Relaxed structures from a DFT study of SiH2I2 adsorbed on Si-terminated MnP-type RhSi(011) (axes b < a < c)

They can include metastable forms and reference structures, such as a clean host or a free molecule. Learned potentials proposed many of the starting structures, and made any amorphous part.

A slab (H2I2Rh48Si49), relaxed in rev-vdW-DF2 with the first 48 atoms held:
101
Lattice="13.2151 0 0 -5.5688 11.9845 0 0 0 25" pbc="T T F"
Si 12.645 1.027 6
Si 5.431 1.414 6
Si 7.949 4.023 6
Si 0.735 4.41 6
Si 3.253 7.019 6
Si 9.255 7.406 6
Si -1.443 10.016 6
Si 4.559 10.403 6
Rh 10.353 0.718 6.726
Rh 1.421 2.201 6.726
Rh 5.657 3.714 6.726
Rh 9.94 5.197 6.726
Rh 0.961 6.71 6.726
Rh 5.244 8.194 6.726
Rh -3.735 9.707 6.726
Rh 0.548 11.19 6.726
Rh 3.475 0.243 6.992
Rh 7.711 1.756 6.992
Rh -1.221 3.239 6.992
Rh 3.015 4.752 6.992
Rh 7.298 6.235 6.992
Rh -1.681 7.748 6.992
Rh 2.602 9.231 6.992
Rh 6.838 10.744 6.992
Si 3.701 2.543 7.718
Si 9.702 2.93 7.718
Si -0.995 5.539 7.718
Si 5.006 5.926 7.718
Si 7.524 8.535 7.718
Si 0.31 8.922 7.718
Si 2.828 11.531 7.718
Si -4.386 11.918 7.718
Si 0.161 2.173 8.795
Si 6.162 2.559 8.795
Si 8.68 5.169 8.795
Si 1.466 5.556 8.795
Si 3.984 8.165 8.795
Si -3.23 8.552 8.795
Si -0.712 11.161 8.795
Si 5.289 11.548 8.795
Rh 6.848 0.35 9.521
Rh 11.084 1.863 9.521
Rh 2.152 3.346 9.521
Rh 6.388 4.859 9.521
Rh -2.544 6.343 9.521
Rh 1.692 7.856 9.521
Rh 5.975 9.339 9.521
Rh -3.004 10.852 9.521
Rh 4.224 1.397 9.731
Rh 8.442 2.92 9.732
Rh -0.473 4.391 9.729
Rh 3.746 5.915 9.731
Rh 8.045 7.389 9.734
Rh -0.949 8.914 9.722
Rh 3.346 10.384 9.733
Rh 7.571 11.906 9.733
Si 9.126 0.708 10.486
Si 1.93 1.085 10.481
Si 4.43 3.705 10.485
Si 10.45 4.079 10.482
Si -0.26 6.7 10.47
Si 5.751 7.078 10.483
Si 8.257 9.689 10.499
Si 1.049 10.073 10.496
Si 5.624 0.475 11.666
Si 11.711 0.802 11.664
Si 0.925 3.471 11.662
Si 7.015 3.8 11.663
Si 9.446 6.466 11.658
Si 2.321 6.798 11.661
Si 4.744 9.464 11.66
Si -2.376 9.795 11.651
Rh -1.668 7.581 12.225
Rh 3.322 0.184 12.268
Rh 7.72 1.59 12.271
Rh -1.379 3.175 12.265
Rh 3.022 4.588 12.267
Rh 7.146 6.174 12.265
Rh 2.444 9.168 12.274
Rh 6.85 10.574 12.274
Rh 0.721 1.185 12.503
Rh 5.024 2.652 12.508
Rh 9.24 4.178 12.497
Rh 0.326 5.641 12.495
Rh 4.544 7.168 12.506
Rh -0.156 10.168 12.532
Rh 4.152 11.638 12.508
Rh 8.855 8.637 12.574
Si 2.72 2.36 13.045
Si 5.25 4.958 13.048
Si 0.55 7.943 13.037
Si 6.529 8.349 13.046
Si -4.147 10.97 13.031
Si 9.949 1.963 13.051
Si -1.972 5.354 13.066
Si 1.85 11.344 13.051
H 9.394 8.082 14.387
Si -3.285 8.053 15.813
I -1.509 9.729 16.037
I -2.476 5.729 16.173
H 8.895 8.319 16.851

A slab (H2I2Rh48Si49), relaxed in rev-vdW-DF2 with the first 48 atoms held:
101
Lattice="13.2151 0 0 -5.5688 11.9845 0 0 0 25" pbc="T T F"
Si 12.645 1.027 6
Si 5.431 1.414 6
Si 7.949 4.023 6
Si 0.735 4.41 6
Si 3.253 7.019 6
Si 9.255 7.406 6
Si -1.443 10.016 6
Si 4.559 10.403 6
Rh 10.353 0.718 6.726
Rh 1.421 2.201 6.726
Rh 5.657 3.714 6.726
Rh 9.94 5.197 6.726
Rh 0.961 6.71 6.726
Rh 5.244 8.194 6.726
Rh -3.735 9.707 6.726
Rh 0.548 11.19 6.726
Rh 3.475 0.243 6.992
Rh 7.711 1.756 6.992
Rh -1.221 3.239 6.992
Rh 3.015 4.752 6.992
Rh 7.298 6.235 6.992
Rh -1.681 7.748 6.992
Rh 2.602 9.231 6.992
Rh 6.838 10.744 6.992
Si 3.701 2.543 7.718
Si 9.702 2.93 7.718
Si -0.995 5.539 7.718
Si 5.006 5.926 7.718
Si 7.524 8.535 7.718
Si 0.31 8.922 7.718
Si 2.828 11.531 7.718
Si -4.386 11.918 7.718
Si 0.161 2.173 8.795
Si 6.162 2.559 8.795
Si 8.68 5.169 8.795
Si 1.466 5.556 8.795
Si 3.984 8.165 8.795
Si -3.23 8.552 8.795
Si -0.712 11.161 8.795
Si 5.289 11.548 8.795
Rh 6.848 0.35 9.521
Rh 11.084 1.863 9.521
Rh 2.152 3.346 9.521
Rh 6.388 4.859 9.521
Rh -2.544 6.343 9.521
Rh 1.692 7.856 9.521
Rh 5.975 9.339 9.521
Rh -3.004 10.852 9.521
Rh 4.224 1.398 9.735
Rh 8.441 2.916 9.73
Rh -0.48 4.393 9.734
Rh 3.746 5.916 9.73
Rh 8.045 7.387 9.724
Rh -0.948 8.914 9.727
Rh 3.347 10.384 9.731
Rh 7.573 11.9 9.734
Si 9.129 0.707 10.481
Si 1.928 1.084 10.483
Si 4.429 3.706 10.482
Si 10.423 4.083 10.523
Si -0.26 6.701 10.478
Si 5.749 7.084 10.476
Si 8.266 9.676 10.524
Si 1.056 10.074 10.488
Si 7.032 3.81 11.645
Si 9.451 6.48 11.646
Si 5.629 0.479 11.664
Si 11.721 0.802 11.652
Si 0.927 3.478 11.658
Si 2.327 6.808 11.662
Si 4.752 9.472 11.656
Si -2.374 9.802 11.657
Rh 7.149 6.19 12.246
Rh 3.326 0.188 12.276
Rh 7.728 1.603 12.268
Rh -1.377 3.183 12.275
Rh 3.027 4.593 12.268
Rh -1.657 7.593 12.259
Rh 2.455 9.178 12.276
Rh 6.855 10.582 12.282
Rh 0.724 1.19 12.508
Rh 5.035 2.658 12.504
Rh 0.341 5.654 12.508
Rh 4.55 7.177 12.508
Rh -0.146 10.174 12.513
Rh 4.152 11.641 12.507
Rh 9.238 4.205 12.616
Rh 8.866 8.645 12.608
Si 9.967 1.954 13.034
Si 2.725 2.366 13.039
Si 5.25 4.965 13.025
Si -1.942 5.356 13.028
Si 6.532 8.363 13.042
Si -4.144 10.979 13.046
Si 0.566 7.961 13.05
Si 1.851 11.354 13.054
I 8.128 4.135 15.479
I -3.537 7.889 15.494
H 6.579 6.985 15.914
Si 7.883 6.435 16.371
H 8 6.369 17.852

A slab (H2I2Rh48Si49), relaxed in rev-vdW-DF2 with the first 48 atoms held:
101
Lattice="13.2151 0 0 -5.5688 11.9845 0 0 0 25" pbc="T T F"
Si 12.645 1.027 6
Si 5.431 1.414 6
Si 7.949 4.023 6
Si 0.735 4.41 6
Si 3.253 7.019 6
Si 9.255 7.406 6
Si -1.443 10.016 6
Si 4.559 10.403 6
Rh 10.353 0.718 6.726
Rh 1.421 2.201 6.726
Rh 5.657 3.714 6.726
Rh 9.94 5.197 6.726
Rh 0.961 6.71 6.726
Rh 5.244 8.194 6.726
Rh -3.735 9.707 6.726
Rh 0.548 11.19 6.726
Rh 3.475 0.243 6.992
Rh 7.711 1.756 6.992
Rh -1.221 3.239 6.992
Rh 3.015 4.752 6.992
Rh 7.298 6.235 6.992
Rh -1.681 7.748 6.992
Rh 2.602 9.231 6.992
Rh 6.838 10.744 6.992
Si 3.701 2.543 7.718
Si 9.702 2.93 7.718
Si -0.995 5.539 7.718
Si 5.006 5.926 7.718
Si 7.524 8.535 7.718
Si 0.31 8.922 7.718
Si 2.828 11.531 7.718
Si -4.386 11.918 7.718
Si 0.161 2.173 8.795
Si 6.162 2.559 8.795
Si 8.68 5.169 8.795
Si 1.466 5.556 8.795
Si 3.984 8.165 8.795
Si -3.23 8.552 8.795
Si -0.712 11.161 8.795
Si 5.289 11.548 8.795
Rh 6.848 0.35 9.521
Rh 11.084 1.863 9.521
Rh 2.152 3.346 9.521
Rh 6.388 4.859 9.521
Rh -2.544 6.343 9.521
Rh 1.692 7.856 9.521
Rh 5.975 9.339 9.521
Rh -3.004 10.852 9.521
Rh 4.219 1.395 9.729
Rh 8.442 2.916 9.734
Rh -0.472 4.396 9.738
Rh 3.745 5.911 9.732
Rh 8.049 7.391 9.734
Rh 3.349 10.388 9.735
Rh 7.565 11.902 9.73
Rh -0.938 8.925 9.761
Si 9.122 0.708 10.496
Si 1.909 1.097 10.456
Si 4.43 3.704 10.475
Si 10.451 4.078 10.483
Si -0.275 6.7 10.501
Si 5.752 7.076 10.483
Si 8.237 9.698 10.486
Si 1.057 10.085 10.506
Si 5.669 0.442 11.627
Si 2.323 6.781 11.647
Si -2.421 9.742 11.606
Si 11.712 0.78 11.673
Si 0.927 3.446 11.667
Si 7.024 3.788 11.665
Si 9.457 6.445 11.66
Si 4.727 9.452 11.668
Rh 3.363 0.124 12.222
Rh 7.716 1.577 12.285
Rh -1.369 3.151 12.265
Rh 3.022 4.565 12.265
Rh 7.143 6.162 12.264
Rh -1.677 7.564 12.322
Rh 2.398 9.174 12.278
Rh 6.844 10.553 12.283
Rh 0.742 1.133 12.502
Rh 5.025 2.623 12.476
Rh 9.249 4.159 12.506
Rh 0.326 5.622 12.513
Rh 4.534 7.158 12.503
Rh 8.844 8.618 12.486
Rh 4.136 11.618 12.513
Rh -0.229 10.132 12.674
Si 9.943 1.941 13.048
Si 2.727 2.319 13.023
Si 5.247 4.936 13.031
Si -1.978 5.33 13.072
Si 0.585 7.898 13.066
Si 6.531 8.334 13.052
Si -4.13 10.917 13.131
Si 1.857 11.348 13.203
H -1.321 11.338 13.488
Si -0.624 9.776 14.951
I -3.013 10.218 15.849
H -0.274 8.639 15.871
I 0.993 11.561 15.998

A slab (H2I2Rh48Si49), relaxed in rev-vdW-DF2 with the first 48 atoms held:
101
Lattice="13.2151 0 0 -5.5688 11.9845 0 0 0 25" pbc="T T F"
Si 12.645 1.027 6
Si 5.431 1.414 6
Si 7.949 4.023 6
Si 0.735 4.41 6
Si 3.253 7.019 6
Si 9.255 7.406 6
Si -1.443 10.016 6
Si 4.559 10.403 6
Rh 10.353 0.718 6.726
Rh 1.421 2.201 6.726
Rh 5.657 3.714 6.726
Rh 9.94 5.197 6.726
Rh 0.961 6.71 6.726
Rh 5.244 8.194 6.726
Rh -3.735 9.707 6.726
Rh 0.548 11.19 6.726
Rh 3.475 0.243 6.992
Rh 7.711 1.756 6.992
Rh -1.221 3.239 6.992
Rh 3.015 4.752 6.992
Rh 7.298 6.235 6.992
Rh -1.681 7.748 6.992
Rh 2.602 9.231 6.992
Rh 6.838 10.744 6.992
Si 3.701 2.543 7.718
Si 9.702 2.93 7.718
Si -0.995 5.539 7.718
Si 5.006 5.926 7.718
Si 7.524 8.535 7.718
Si 0.31 8.922 7.718
Si 2.828 11.531 7.718
Si -4.386 11.918 7.718
Si 0.161 2.173 8.795
Si 6.162 2.559 8.795
Si 8.68 5.169 8.795
Si 1.466 5.556 8.795
Si 3.984 8.165 8.795
Si -3.23 8.552 8.795
Si -0.712 11.161 8.795
Si 5.289 11.548 8.795
Rh 6.848 0.35 9.521
Rh 11.084 1.863 9.521
Rh 2.152 3.346 9.521
Rh 6.388 4.859 9.521
Rh -2.544 6.343 9.521
Rh 1.692 7.856 9.521
Rh 5.975 9.339 9.521
Rh -3.004 10.852 9.521
Rh 4.219 1.397 9.732
Rh 8.44 2.918 9.728
Rh -0.472 4.395 9.723
Rh 3.746 5.917 9.735
Rh 8.045 7.388 9.731
Rh -0.948 8.908 9.73
Rh 3.351 10.386 9.735
Rh 7.567 11.904 9.733
Si 9.127 0.708 10.484
Si 1.914 1.083 10.505
Si 4.43 3.706 10.484
Si 10.445 4.086 10.468
Si -0.257 6.692 10.502
Si 5.754 7.078 10.486
Si 8.255 9.695 10.489
Si 1.056 10.072 10.482
Si 0.929 3.474 11.639
Si 5.623 0.475 11.66
Si 11.722 0.803 11.657
Si 7.016 3.805 11.657
Si 9.448 6.474 11.663
Si 2.317 6.794 11.667
Si 4.755 9.466 11.666
Si -2.373 9.787 11.658
Rh -1.385 3.18 12.231
Rh 3.322 0.178 12.267
Rh 7.721 1.591 12.265
Rh 3.028 4.587 12.282
Rh 7.149 6.177 12.274
Rh -1.662 7.578 12.265
Rh 2.45 9.166 12.27
Rh 6.852 10.584 12.278
Rh 5.038 2.653 12.506
Rh 9.236 4.174 12.488
Rh 4.548 7.174 12.506
Rh 8.85 8.644 12.516
Rh -0.15 10.169 12.503
Rh 4.159 11.642 12.509
Rh 0.725 1.2 12.567
Rh 0.332 5.628 12.577
Si 9.941 1.968 13.035
Si 2.753 2.355 13.02
Si 5.257 4.963 13.047
Si 1.85 11.345 13.039
Si -2 5.356 13.062
Si 0.549 7.963 13.05
Si 6.546 8.351 13.051
Si -4.13 10.948 13.05
H 0.709 4.937 14.45
I 0.047 1.889 15.624
Si 0.201 4.354 15.774
I -2.019 5.342 16.255
H 1.077 4.676 16.934

A slab (H2I2Rh48Si49), relaxed in rev-vdW-DF2 with the first 48 atoms held:
101
Lattice="13.2151 0 0 -5.5688 11.9845 0 0 0 25" pbc="T T F"
Si 12.645 1.027 6
Si 5.431 1.414 6
Si 7.949 4.023 6
Si 0.735 4.41 6
Si 3.253 7.019 6
Si 9.255 7.406 6
Si -1.443 10.016 6
Si 4.559 10.403 6
Rh 10.353 0.718 6.726
Rh 1.421 2.201 6.726
Rh 5.657 3.714 6.726
Rh 9.94 5.197 6.726
Rh 0.961 6.71 6.726
Rh 5.244 8.194 6.726
Rh -3.735 9.707 6.726
Rh 0.548 11.19 6.726
Rh 3.475 0.243 6.992
Rh 7.711 1.756 6.992
Rh -1.221 3.239 6.992
Rh 3.015 4.752 6.992
Rh 7.298 6.235 6.992
Rh -1.681 7.748 6.992
Rh 2.602 9.231 6.992
Rh 6.838 10.744 6.992
Si 3.701 2.543 7.718
Si 9.702 2.93 7.718
Si -0.995 5.539 7.718
Si 5.006 5.926 7.718
Si 7.524 8.535 7.718
Si 0.31 8.922 7.718
Si 2.828 11.531 7.718
Si -4.386 11.918 7.718
Si 0.161 2.173 8.795
Si 6.162 2.559 8.795
Si 8.68 5.169 8.795
Si 1.466 5.556 8.795
Si 3.984 8.165 8.795
Si -3.23 8.552 8.795
Si -0.712 11.161 8.795
Si 5.289 11.548 8.795
Rh 6.848 0.35 9.521
Rh 11.084 1.863 9.521
Rh 2.152 3.346 9.521
Rh 6.388 4.859 9.521
Rh -2.544 6.343 9.521
Rh 1.692 7.856 9.521
Rh 5.975 9.339 9.521
Rh -3.004 10.852 9.521
Rh 4.223 1.397 9.735
Rh 8.443 2.921 9.735
Rh -0.474 4.39 9.728
Rh 3.747 5.915 9.731
Rh 8.043 7.384 9.733
Rh -0.948 8.914 9.723
Rh 3.345 10.384 9.731
Rh 7.572 11.905 9.732
Si 9.125 0.708 10.482
Si 1.93 1.085 10.483
Si 4.43 3.707 10.486
Si 10.448 4.081 10.484
Si -0.259 6.7 10.468
Si 5.75 7.077 10.489
Si 8.258 9.682 10.505
Si 1.045 10.077 10.502
Si -2.373 9.797 11.639
Si 5.622 0.471 11.667
Si 11.712 0.805 11.66
Si 0.931 3.472 11.657
Si 7.017 3.806 11.666
Si 9.441 6.476 11.657
Si 2.326 6.801 11.662
Si 4.743 9.462 11.658
Rh -1.665 7.575 12.232
Rh 3.32 0.185 12.281
Rh 7.717 1.59 12.27
Rh -1.374 3.178 12.265
Rh 3.025 4.592 12.274
Rh 7.148 6.18 12.278
Rh 2.441 9.176 12.265
Rh 6.845 10.578 12.268
Rh 0.72 1.192 12.506
Rh 5.026 2.653 12.506
Rh 9.241 4.183 12.509
Rh 0.33 5.641 12.488
Rh 4.546 7.174 12.515
Rh 4.153 11.639 12.503
Rh 8.865 8.654 12.567
Rh -0.168 10.163 12.575
Si 9.946 1.964 13.039
Si 2.721 2.365 13.047
Si -1.969 5.35 13.035
Si -4.157 10.979 13.021
Si 1.858 11.343 13.05
Si 5.251 4.961 13.051
Si 0.569 7.933 13.063
Si 6.537 8.358 13.05
H -0.962 10.198 14.45
I -3.448 8.316 15.626
Si -1.279 9.499 15.777
I 0.56 7.911 16.261
H -1.361 10.434 16.933
